Relaxed point defects in TeSn2I4Br4Cd3 (P-3m1)

Each is one defect in a periodic cell, named by the atoms that it adds and removes. Nearby atoms may have rearranged, and its site needn't be the most stable one. Unless it was free, the lattice is the bulk crystal's, which may come from another functional.

One interstitial H atom (Br28Cd21HI28Sn14Te7, charge +1), loosely relaxed in r2SCAN+rVV10:
99
Lattice="-10.5447 3.6528 0 -8.4358 -7.3056 0 -2.1089 -3.6528 30.1078" pbc="T T T"
Te -4.211 0.006 0.047
Te -10.524 -3.696 0.112
Te -12.685 0.006 0.12
Te -8.414 0.025 0.084
Sn -12.661 -4.873 2.009
Sn -10.562 -1.213 1.987
Sn -6.326 -1.207 1.979
Sn -2.135 -1.199 1.987
Sn -8.438 -4.859 2.082
Sn -14.775 -1.204 2.054
Sn -8.452 2.434 2.084
I -10.572 -6.047 3.992
I -8.443 -2.468 3.977
I -12.69 -2.392 3.978
I -4.184 -2.418 3.982
I -6.351 1.195 3.996
I -10.505 1.262 3.981
I -16.876 -2.435 4.06
Br -16.87 -4.873 7.171
Br -12.659 -4.864 7.163
Br -8.44 -4.869 7.168
Br -14.762 -1.212 7.167
Br -10.546 -1.214 7.159
Br -6.328 -1.218 7.159
Br -2.107 -1.215 7.16
Cd -8.437 -7.306 8.641
Cd -14.766 -3.651 8.646
Cd -10.549 -3.651 8.64
Cd -6.329 -3.651 8.639
Cd -12.656 0.003 8.64
Cd -8.438 -0.001 8.641
Cd -4.221 0.001 8.639
Br -14.765 -6.091 10.08
Br -10.55 -6.089 10.075
Br -6.33 -6.088 10.079
Br -12.657 -2.434 10.078
Br -8.439 -2.435 10.076
Br -4.222 -2.434 10.077
Br -10.549 1.216 10.078
I -16.88 -4.872 13.297
I -12.662 -4.868 13.284
I -8.444 -4.867 13.286
I -14.774 -1.218 13.297
I -10.554 -1.215 13.294
I -6.336 -1.223 13.295
I -2.117 -1.213 13.281
Cd -12.66 -7.311 15.01
Cd -8.45 -7.304 15.013
Cd -14.772 -3.657 15.019
Cd -10.557 -3.657 15.015
Cd -6.338 -3.657 15.027
Cd -12.665 -0.001 15.014
Cd -8.447 -0.005 15.025
I -14.767 -6.097 16.748
I -10.563 -6.092 16.752
I -6.343 -6.096 16.758
I -12.672 -2.442 16.755
I -8.453 -2.443 16.76
I -4.223 -2.439 16.76
I -10.566 1.221 16.753
Br -16.841 -4.884 19.938
Br -10.575 -8.458 20.016
Br -8.493 -4.876 20.017
Br -12.682 -4.841 20.001
Br -4.264 -4.83 19.997
Br -10.598 -1.165 19.981
Br -6.376 -1.229 19.979
Cd -8.349 -7.35 21.337
Cd -16.909 -7.31 21.428
Cd -12.745 -7.296 21.412
Cd -14.776 -3.617 21.424
Cd -10.594 -3.577 21.408
Cd -12.709 0.06 21.444
Cd -6.37 -3.646 21.454
Br -14.82 -6.083 22.889
Br -6.355 -6.105 22.908
Br -18.991 -6.044 22.902
Br -10.605 -6.045 22.918
Br -12.688 -2.368 22.899
Br -8.49 -2.424 22.92
Br -4.274 -2.396 22.927
H -11.65 -5.434 24.541
I -12.669 -4.87 25.799
I -14.799 -8.501 26.222
I -10.548 -8.492 26.186
I -16.812 -4.894 26.214
I -8.428 -4.932 26.216
I -4.196 -4.864 26.212
I -10.571 -1.26 26.218
Sn -18.958 -6.086 28.124
Sn -12.641 -9.748 28.163
Sn -6.303 -6.101 28.195
Sn -8.421 -2.452 28.172
Sn -14.767 -6.127 28.308
Sn -10.523 -6.102 28.261
Sn -12.63 -2.405 28.298
Te -16.836 -7.276 30.057
Te -8.477 -7.303 30.089
Te -12.625 -0.04 30.071

One interstitial H atom (Br28Cd21HI28Sn14Te7, charge -1), relaxed in r2SCAN+rVV10:
99
Lattice="-10.5447 3.6528 0 -8.4358 -7.3056 0 -2.1089 -3.6528 30.1078" pbc="T T T"
Te -10.518 -3.76 0.044
Te -6.366 -3.707 0.004
Te -14.818 -3.616 0.04
Te -4.161 -0.001 0.031
Te -8.457 0.059 0.013
Te -12.595 0.051 0.054
Sn -12.779 -4.844 1.934
Sn -10.506 -1.318 1.904
Sn -6.343 -1.212 1.889
Sn -14.72 -1.109 1.928
Sn -1.837 -1.043 2.086
Sn -8.732 2.609 2.063
Sn -8.443 -5.187 2.181
H -8.453 -7.26 2.401
I -8.414 -2.471 3.933
I -12.658 -2.398 3.947
I -4.172 -2.331 3.919
I -6.429 1.237 3.904
I -10.686 -5.967 4.129
I -16.718 -2.359 4.135
I -10.524 1.071 4.08
Br -6.327 -1.215 7.146
Br -16.869 -4.876 7.171
Br -12.687 -4.857 7.177
Br -8.435 -4.864 7.169
Br -14.738 -1.197 7.183
Br -10.542 -1.242 7.181
Br -2.111 -1.218 7.165
Cd -8.437 -7.307 8.585
Cd -10.55 -3.658 8.607
Cd -14.769 -3.648 8.614
Cd -6.324 -3.644 8.59
Cd -12.648 0.002 8.612
Cd -8.432 -0.009 8.594
Cd -4.228 -0.001 8.587
Br -14.77 -6.1 10.082
Br -10.55 -6.091 10.068
Br -6.331 -6.087 10.072
Br -12.655 -2.439 10.094
Br -8.427 -2.439 10.08
Br -4.225 -2.424 10.079
Br -10.545 1.218 10.075
I -16.87 -4.867 13.319
I -12.654 -4.868 13.321
I -8.433 -4.867 13.318
I -14.763 -1.212 13.321
I -10.543 -1.215 13.317
I -6.328 -1.214 13.319
I -2.109 -1.211 13.318
Cd -12.655 -7.305 15.058
Cd -8.438 -7.305 15.057
Cd -14.763 -3.652 15.057
Cd -10.545 -3.652 15.057
Cd -6.328 -3.651 15.057
Cd -12.653 0.001 15.056
Cd -8.436 -0.001 15.056
I -18.981 -6.093 16.793
I -14.763 -6.091 16.795
I -10.548 -6.091 16.795
I -6.328 -6.091 16.791
I -12.658 -2.438 16.794
I -8.438 -2.438 16.794
I -4.22 -2.438 16.792
Br -10.545 -8.528 20.044
Br -16.872 -4.865 20.038
Br -12.649 -4.868 20.039
Br -8.432 -4.867 20.029
Br -14.757 -1.216 20.045
Br -10.545 -1.211 20.045
Br -6.325 -1.219 20.04
Cd -16.87 -7.307 21.525
Cd -12.65 -7.304 21.524
Cd -8.433 -7.304 21.518
Cd -14.764 -3.652 21.524
Cd -10.543 -3.654 21.519
Cd -6.327 -3.653 21.519
Cd -12.653 0.001 21.536
Br -14.763 -6.089 22.94
Br -10.53 -6.089 22.947
Br -6.335 -6.081 22.95
Br -8.439 -2.448 22.949
Br -18.973 -6.087 22.957
Br -12.655 -2.443 22.955
Br -4.222 -2.431 22.958
I -14.879 -8.464 26.095
I -10.516 -8.524 26.121
I -12.623 -5.03 26.081
I -4.238 -4.891 26.099
I -16.75 -4.808 26.108
I -10.532 -1.264 26.106
I -8.426 -4.884 26.229
Sn -12.678 -9.748 28.018
Sn -18.931 -6.082 28.029
Sn -12.641 -2.472 28.018
Sn -10.559 -6.064 28.233
Sn -8.379 -2.429 28.227
Sn -14.722 -6.09 28.258
Sn -6.335 -6.134 28.255
Te -12.651 -0.008 29.691

One interstitial H atom (Br28Cd21HI28Sn14Te7, atomic moments summing to 0.5 μB), loosely relaxed in r2SCAN+rVV10:
99
Lattice="-10.5447 3.6528 0 -8.4358 -7.3056 0 -2.1089 -3.6528 30.1078" pbc="T T T"
Te -14.677 -3.55 -0.003
Te -10.544 3.56 0.003
Te -10.553 -3.684 0.137
Te -8.424 0.043 0.128
Te -4.232 0.016 0.061
Te -12.743 0.036 0.2
Sn -12.709 -4.861 2.025
Sn -8.456 -4.938 2.01
Sn -10.559 -1.192 2.039
Sn -6.343 -1.218 2.023
Sn -2.116 -1.145 2.048
Sn -8.392 2.519 1.979
Sn -14.855 -1.199 2.084
I -10.594 -6.004 4.048
I -12.726 -2.38 4.002
I -8.454 -2.44 3.985
I -4.209 -2.396 4.032
I -6.38 1.199 4.025
I -10.522 1.273 3.982
I -16.916 -2.416 4.115
Br -16.877 -4.873 7.18
Br -12.667 -4.864 7.174
Br -8.446 -4.86 7.181
Br -14.766 -1.213 7.178
Br -10.55 -1.214 7.163
Br -6.332 -1.219 7.172
Br -2.111 -1.213 7.168
Cd -8.442 -7.304 8.623
Cd -14.769 -3.653 8.629
Cd -10.553 -3.647 8.622
Cd -6.332 -3.65 8.625
Cd -12.657 0.002 8.618
Cd -8.441 0 8.622
Cd -4.223 0.001 8.62
Br -14.768 -6.09 10.078
Br -10.554 -6.089 10.074
Br -6.334 -6.088 10.077
Br -12.658 -2.434 10.077
Br -8.443 -2.431 10.077
Br -4.222 -2.434 10.075
Br -10.553 1.217 10.075
I -16.882 -4.871 13.291
I -12.665 -4.87 13.289
I -8.448 -4.87 13.284
I -14.774 -1.218 13.29
I -10.555 -1.216 13.287
I -6.337 -1.219 13.29
I -2.12 -1.217 13.288
Cd -12.667 -7.313 15.021
Cd -8.449 -7.307 15.019
Cd -14.776 -3.658 15.021
Cd -10.558 -3.655 15.016
Cd -6.341 -3.659 15.021
Cd -12.666 -0.005 15.02
Cd -8.446 -0.004 15.025
I -14.773 -6.097 16.761
I -10.561 -6.095 16.757
I -6.341 -6.097 16.759
I -12.669 -2.444 16.76
I -8.451 -2.444 16.755
I -4.235 -2.447 16.757
I -10.559 1.213 16.757
Br -10.571 -8.539 19.951
Br -16.846 -4.872 19.953
Br -12.66 -4.86 19.995
Br -4.234 -4.853 19.99
Br -8.418 -4.844 19.955
Br -10.555 -1.182 19.954
Br -6.373 -1.231 19.968
Cd -12.698 -7.334 21.375
Cd -8.368 -7.339 21.353
Cd -10.532 -3.602 21.369
Cd -12.677 0.033 21.439
Cd -16.903 -7.313 21.451
Cd -14.768 -3.625 21.453
Cd -6.345 -3.649 21.46
Br -10.459 -6.134 22.772
Br -18.986 -6.078 22.895
Br -14.79 -6.102 22.862
Br -6.325 -6.086 22.907
Br -12.642 -2.393 22.868
Br -8.472 -2.443 22.91
Br -4.246 -2.401 22.909
H -11.821 -5.368 24.268
I -12.573 -4.923 25.686
I -10.535 -8.491 26.226
I -16.819 -4.893 26.246
I -10.602 -1.285 26.234
I -14.757 -8.493 26.255
I -8.442 -4.878 26.256
I -4.196 -4.896 26.251
Sn -12.639 -9.754 28.212
Sn -18.976 -6.13 28.173
Sn -6.343 -6.089 28.22
Sn -8.418 -2.374 28.206
Sn -10.601 -6.043 28.286
Sn -14.588 -5.922 28.273
Sn -12.725 -2.672 28.285
Te -8.528 -7.296 30.092
